Relaxed point defects in ZnS (P63mc)

Each is one defect in a periodic cell, named by the atoms that it adds and removes. Nearby atoms may have rearranged, and its site needn't be the most stable one. Unless it was free, the lattice is the bulk crystal's, which may come from another functional.

One interstitial B atom (BS28Zn28, charge +3), relaxed in r2SCAN:
57
Lattice="-7.6173 -6.5968 0 -9.5216 3.2984 0 0 0 -12.4649" pbc="T T T"
Zn -5.708 -3.115 -12.393
B -15.242 -2.763 -11.108
S -13.656 -3.184 -10.281
S -16.839 -3.136 -10.28
S -9.499 -3.276 -10.161
S -11.413 -0.052 -10.166
S -3.806 0.01 -10.183
S -5.684 -3.153 -10.084
S -7.644 -0.02 -10.146
Zn -7.568 -4.191 -9.277
Zn -9.517 -1.105 -9.286
Zn -13.35 -0.983 -9.287
Zn -5.737 -0.984 -9.273
Zn -10.994 -4.621 -9.164
Zn -2.288 -1.362 -9.199
Zn -7.665 1.983 -9.12
S -11.407 -4.404 -6.979
S -7.614 -4.396 -7.001
S -13.339 -1.105 -7.004
S -9.524 -1.096 -6.998
S -5.717 -1.076 -6.988
S -1.924 -1.112 -6.999
S -7.62 2.193 -6.898
Zn -13.306 -3.296 -6.234
Zn -9.503 -3.278 -6.206
Zn -5.712 -3.274 -6.237
Zn -11.428 -0.027 -6.21
Zn -7.633 -0.04 -6.183
Zn -3.826 -0.008 -6.188
Zn -0.035 0.004 -6.241
S -13.295 -3.339 -3.891
S -9.506 -3.309 -3.903
S -5.711 -3.303 -3.894
S -11.436 0 -3.908
S -7.628 -0.037 -3.881
S -3.808 -0.019 -3.892
S -0.042 -0.03 -3.901
Zn -15.238 -2.235 -3.626
Zn -9.557 -5.487 -3.156
Zn -11.392 -2.186 -3.18
Zn -9.522 1.049 -3.159
Zn -5.73 1.037 -3.159
Zn -7.626 -2.229 -3.117
Zn -3.799 -2.214 -3.142
S -9.595 -5.46 -0.815
S -11.352 -2.179 -0.841
S -7.612 -2.202 -0.784
S -3.797 -2.228 -0.802
S -9.534 1.04 -0.813
S -5.727 1.033 -0.811
S -15.233 -2.237 -0.405
Zn -13.101 -3.41 -0.225
Zn -0.224 -0.107 -0.216
Zn -3.815 -0.039 -0.067
Zn -9.485 -3.29 -0.029
Zn -11.445 -0.011 -0.035
Zn -7.634 -0.01 -0.009

One interstitial B atom (BS28Zn28, charge +1), loosely relaxed in r2SCAN:
57
Lattice="-7.6173 -6.5968 0 -9.5216 3.2984 0 0 0 -12.4649" pbc="T T T"
Zn -11.437 -0.008 -12.379
S -13.289 -3.389 -10.236
S -9.562 -3.286 -10.153
S -5.759 -3.232 -10.215
S -0.053 -0.014 -10.202
S -11.568 -0.081 -10.099
S -7.659 -0.038 -10.145
S -3.8 -0.015 -10.141
Zn -7.648 -4.355 -9.569
Zn -7.614 2.176 -9.598
Zn -9.63 -1.057 -9.463
Zn -11.412 -4.429 -9.401
Zn -1.922 -1.211 -9.442
Zn -5.719 -1.074 -9.415
Zn -14.066 -1.543 -9.081
B -15.548 -2.387 -7.837
S -7.371 -4.573 -7.085
S -9.485 -1.073 -7.071
S -5.696 -1.079 -7.061
S -1.952 -1.083 -7.059
S -7.678 2.45 -7.096
S -11.446 -4.411 -7.046
S -13.169 -1.027 -6.93
Zn -13.25 -3.208 -6.181
Zn -5.53 -3.236 -6.178
Zn -3.817 0.006 -6.211
Zn -11.322 0.085 -6.177
Zn -9.811 -3.131 -6.145
Zn -7.594 -0.27 -6.124
Zn -0.21 -0.094 -6.039
S -13.315 -3.301 -3.887
S -9.493 -3.296 -3.912
S -5.703 -3.282 -3.888
S -11.387 0.021 -3.88
S -7.618 0.036 -3.886
S -3.792 0.005 -3.908
S -7.609 -6.59 -3.809
Zn -9.54 -5.496 -3.085
Zn -15.201 -2.176 -3.092
Zn -11.412 -2.181 -3.107
Zn -7.6 -2.178 -3.1
Zn -3.783 -2.193 -3.102
Zn -5.683 1.096 -3.108
Zn -9.528 1.095 -3.033
S -9.539 -5.489 -0.776
S -15.221 -2.186 -0.78
S -11.413 -2.186 -0.808
S -7.627 -2.204 -0.8
S -3.781 -2.193 -0.796
S -5.709 1.079 -0.801
S -9.524 1.075 -0.733
Zn -7.617 -6.596 -0.072
Zn -13.302 -3.304 -0.08
Zn -5.688 -3.27 -0.059
Zn -9.532 -3.29 -0.026
Zn -7.606 -0.014 -0.014
Zn -3.811 -0.008 -0.002

One interstitial B atom (BS28Zn28, charge -1), loosely relaxed in r2SCAN:
57
Lattice="-7.6173 -6.5968 0 -9.5216 3.2984 0 0 0 -12.4649" pbc="T T T"
Zn -5.67 -3.351 -12.376
B -5.268 -3.624 -10.431
S -7.634 -6.576 -10.174
S -13.29 -3.501 -10.187
S -9.618 -3.33 -10.193
S -11.278 -0.058 -10.181
S -3.77 -0.138 -10.166
S -7.649 0.079 -10.19
Zn -13.216 -1.244 -9.583
Zn -11.419 -4.538 -9.389
Zn -9.43 -1.157 -9.351
Zn -1.857 -1.215 -9.372
Zn -7.651 2.252 -9.362
Zn -7.971 -4.533 -9.179
Zn -5.765 -0.737 -9.186
S -6.259 -2.988 -9.092
S -11.424 -4.417 -7.054
S -13.262 -1.192 -7.141
S -1.931 -1.203 -7.036
S -9.465 -1.138 -7.019
S -7.657 2.215 -7.023
S -7.791 -4.55 -6.853
S -5.665 -0.901 -6.862
Zn -5.714 -3.318 -6.662
Zn -13.336 -3.322 -6.277
Zn -11.435 -0.112 -6.278
Zn -9.588 -3.307 -6.175
Zn -7.639 0.043 -6.192
Zn -3.709 0.041 -6.18
Zn -9.598 3.17 -6.173
S -5.709 -3.345 -4.107
S -13.323 -3.346 -3.947
S -9.528 -3.322 -3.863
S -11.413 -0.048 -3.945
S -7.634 -0.024 -3.881
S -3.764 -0.019 -3.878
S -9.528 3.229 -3.875
Zn -7.553 -2.263 -3.173
Zn -3.844 -2.274 -3.223
Zn -15.229 -2.199 -3.21
Zn -5.705 1.058 -3.156
Zn -9.497 -5.528 -3.095
Zn -11.446 -2.23 -3.127
Zn -9.538 1.043 -3.088
S -15.209 -2.255 -0.893
S -3.777 -2.254 -0.903
S -9.517 -5.53 -0.77
S -7.588 -2.25 -0.84
S -11.436 -2.237 -0.809
S -5.679 1.038 -0.825
S -9.506 1.063 -0.776
Zn -17.091 -3.302 -0.063
Zn -9.5 -3.305 -0.064
Zn -7.59 -0.057 -0.06
Zn -3.795 -0.099 -0.052
Zn -13.345 -3.355 -0.044
Zn -11.429 -0.026 -0.037

One interstitial B atom (BS28Zn28, charge -3), loosely relaxed in r2SCAN:
57
Lattice="-7.6173 -6.5968 0 -9.5216 3.2984 0 0 0 -12.4649" pbc="T T T"
Zn -7.748 -6.438 -12.31
Zn -14.69 -3.552 -11.76
B -16.418 -3.173 -10.467
S -9.218 -3.258 -10.183
S -5.425 -3.135 -10.235
S -11.428 -0.127 -10.234
S -7.54 -0.01 -10.176
S -3.731 0.066 -10.18
S -12.911 -3.35 -10.092
Zn -7.236 -4.569 -9.82
Zn -13.273 -1.222 -9.402
Zn -9.456 -1.036 -9.4
Zn -5.646 -1.014 -9.407
Zn -7.283 2.247 -9.36
Zn -11.033 -4.375 -9.342
Zn -2.298 -1.401 -9.206
S -9.709 2.49 -9.117
S -7.527 -4.348 -7.201
S -5.722 -1.09 -7.063
S -11.25 -4.417 -6.997
S -13.302 -1.141 -7.044
S -9.496 -1.067 -7.04
S -7.362 2.196 -6.971
Zn -9.538 3.237 -6.851
S -2.162 -1.21 -6.822
Zn -9.34 -3.298 -6.28
Zn -5.696 -3.319 -6.325
Zn -7.594 0.035 -6.263
Zn -13.145 -3.315 -6.211
Zn -11.438 -0.084 -6.192
Zn -3.919 0.036 -6.129
S -7.602 -6.579 -4.148
S -5.674 -3.254 -3.992
S -13.252 -3.259 -3.904
S -9.452 -3.267 -3.947
S -11.41 -0.016 -3.887
S -7.601 0.047 -3.921
S -3.848 0.083 -3.821
Zn -15.247 -2.2 -3.261
Zn -9.426 -5.498 -3.191
Zn -3.784 -2.164 -3.16
Zn -9.521 1.187 -3.182
Zn -7.569 -2.163 -3.15
Zn -11.345 -2.195 -3.021
Zn -5.761 1.192 -3.003
S -15.285 -2.035 -0.984
S -9.588 -5.424 -0.871
S -9.545 1.154 -0.882
S -11.448 -2.21 -0.775
S -7.587 -2.165 -0.834
S -3.752 -2.089 -0.844
S -5.828 1.258 -0.697
Zn -5.63 -3.233 -0.086
Zn -11.385 -0.031 -0.117
Zn -7.677 0.023 -0.053
Zn -3.885 0.131 -0.055
Zn -9.544 -3.214 -0.037

One interstitial B atom (BS28Zn28, charge -2, atomic moments summing to 0.6 μB), loosely relaxed in r2SCAN:
57
Lattice="-7.6173 -6.5968 0 -9.5216 3.2984 0 0 0 -12.4649" pbc="T T T"
Zn -11.485 -0.069 -12.444
Zn -5.751 -3.432 -12.258
B -5.601 -3.868 -10.316
S -13.217 -3.632 -10.195
S -9.436 -3.347 -10.189
S -3.737 -0.08 -10.182
S -7.706 0.103 -10.197
S -9.642 3.15 -10.2
S -11.453 -0.186 -10.131
Zn -7.512 -4.538 -9.507
Zn -13.47 -1.421 -9.531
Zn -11.245 -4.506 -9.39
Zn -1.959 -1.322 -9.361
Zn -9.474 -1.161 -9.389
Zn -7.672 2.285 -9.398
Zn -5.752 -0.485 -9.128
S -6.004 -2.676 -9.02
S -11.358 -4.375 -7.051
S -13.272 -1.196 -7.098
S -7.699 -4.515 -7.027
S -1.944 -1.188 -7.014
S -9.467 -1.09 -7.038
S -7.656 2.266 -7.047
S -5.696 -0.734 -6.769
Zn -5.704 -3.216 -6.706
Zn -13.308 -3.33 -6.28
Zn -9.462 -3.293 -6.26
Zn -11.445 -0.105 -6.275
Zn -0.074 -0.037 -6.232
Zn -7.697 0.129 -6.159
Zn -3.689 0.092 -6.145
S -5.708 -3.329 -4.111
S -13.309 -3.358 -3.948
S -9.503 -3.325 -3.918
S -11.438 -0.049 -3.933
S -9.532 3.247 -3.911
S -7.667 -0.003 -3.848
S -3.748 -0.02 -3.837
Zn -7.553 -2.257 -3.173
Zn -3.86 -2.28 -3.163
Zn -15.223 -2.198 -3.225
Zn -5.71 1.049 -3.156
Zn -9.48 -5.509 -3.083
Zn -11.421 -2.244 -3.142
Zn -9.577 1.064 -3.086
S -15.212 -2.311 -0.91
S -7.593 -2.255 -0.854
S -9.514 -5.545 -0.767
S -11.434 -2.27 -0.818
S -3.839 -2.301 -0.841
S -9.561 1.014 -0.779
S -5.7 1.009 -0.831
Zn -7.615 -0.072 -0.051
Zn -3.805 -0.117 -0.052
Zn -9.477 3.242 -0.052
Zn -13.345 -3.383 -0.037
Zn -9.487 -3.316 -0.042

One interstitial B atom (BS28Zn28, atomic moments summing to 0.7 μB), loosely relaxed in r2SCAN:
57
Lattice="-7.6173 -6.5968 0 -9.5216 3.2984 0 0 0 -12.4649" pbc="T T T"
B -5.269 -3.607 -10.557
S -13.349 -3.444 -10.183
S -9.627 -3.315 -10.174
S -3.786 -0.078 -10.165
S -11.329 -0.026 -10.175
S -0.038 0.007 -10.178
S -7.663 0.074 -10.168
Zn -13.201 -1.227 -9.533
Zn -11.454 -4.474 -9.383
S -6.271 -2.998 -9.298
Zn -1.891 -1.174 -9.35
Zn -9.47 -1.136 -9.34
Zn -7.685 2.241 -9.333
Zn -8.011 -4.572 -9.176
Zn -5.752 -0.708 -9.187
S -11.438 -4.411 -7.052
S -13.326 -1.142 -7.137
S -1.934 -1.166 -7.026
S -9.497 -1.131 -7.02
S -7.646 2.197 -7.009
S -7.744 -4.497 -6.874
S -5.694 -0.991 -6.89
Zn -5.732 -3.322 -6.411
Zn -13.34 -3.301 -6.277
Zn -11.452 -0.082 -6.276
Zn -9.592 -3.303 -6.172
Zn -7.653 0.016 -6.189
Zn -3.754 0.031 -6.194
Zn -9.577 3.197 -6.187
S -5.7 -3.352 -4.018
S -13.307 -3.347 -3.953
S -9.516 -3.327 -3.861
S -11.41 -0.053 -3.949
S -7.626 -0.043 -3.876
S -3.769 -0.01 -3.893
S -9.534 3.224 -3.888
Zn -15.224 -2.25 -3.227
Zn -3.803 -2.247 -3.231
Zn -5.707 1.057 -3.158
Zn -9.498 -5.53 -3.094
Zn -7.568 -2.264 -3.128
Zn -11.435 -2.235 -3.122
Zn -9.53 1.035 -3.096
S -15.202 -2.312 -0.909
S -3.718 -2.232 -0.91
S -9.506 -5.54 -0.768
S -11.406 -2.252 -0.799
S -7.532 -2.285 -0.789
S -9.48 1.036 -0.777
S -5.679 1.035 -0.824
Zn -13.317 -3.367 -0.05
Zn -5.543 -3.428 -0.097
Zn -3.795 -0.074 -0.052
Zn -9.486 3.261 -0.065
Zn -9.468 -3.329 -0.046
Zn -7.566 -0.077 -0.044
Zn -11.395 -0.045 -0.041

One interstitial B atom (BS28Zn28, charge +2, atomic moments summing to 0.5 μB), loosely relaxed in r2SCAN:
57
Lattice="-7.6173 -6.5968 0 -9.5216 3.2984 0 0 0 -12.4649" pbc="T T T"
Zn -7.627 0.018 -12.453
Zn -5.709 -3.195 -12.415
B -15.241 -3.037 -11.197
S -13.604 -3.18 -10.253
S -16.88 -3.149 -10.25
S -11.412 -0.022 -10.157
S -3.799 0.005 -10.178
S -9.534 -3.273 -10.141
S -5.701 -3.194 -10.098
S -7.62 -0.038 -10.13
Zn -7.59 -4.272 -9.313
Zn -2.134 -1.265 -9.262
Zn -9.521 -1.097 -9.307
Zn -13.356 -1.02 -9.316
Zn -5.714 -1.049 -9.284
Zn -11.174 -4.543 -9.243
Zn -7.636 2.004 -9.174
S -11.438 -4.38 -7.005
S -7.626 -4.367 -6.999
S -13.338 -1.072 -7.002
S -9.525 -1.088 -7.005
S -5.707 -1.074 -6.982
S -1.896 -1.083 -7.015
S -7.621 2.201 -6.925
Zn -7.628 -6.559 -6.237
Zn -13.333 -3.264 -6.236
Zn -9.524 -3.274 -6.211
Zn -5.72 -3.274 -6.213
Zn -11.424 0 -6.222
Zn -7.627 -0.026 -6.198
Zn -3.812 0.01 -6.215
S -13.296 -3.336 -3.892
S -9.514 -3.298 -3.899
S -5.717 -3.315 -3.862
S -11.44 0.009 -3.91
S -7.624 -0.026 -3.892
S -3.799 -0.02 -3.907
S -9.549 3.273 -3.896
Zn -15.228 -2.249 -3.459
Zn -9.548 -5.485 -3.155
Zn -11.403 -2.181 -3.162
Zn -5.719 1.041 -3.16
Zn -9.523 1.055 -3.151
Zn -7.632 -2.213 -3.094
Zn -3.804 -2.208 -3.114
S -9.572 -5.46 -0.816
S -11.375 -2.193 -0.828
S -7.616 -2.189 -0.768
S -3.793 -2.217 -0.784
S -9.535 1.042 -0.813
S -5.715 1.029 -0.822
S -15.237 -2.221 -0.439
Zn -13.151 -3.417 -0.183
Zn -0.187 -0.104 -0.167
Zn -3.801 -0.027 -0.06
Zn -9.49 -3.283 -0.008
Zn -11.442 -0.016 -0.024
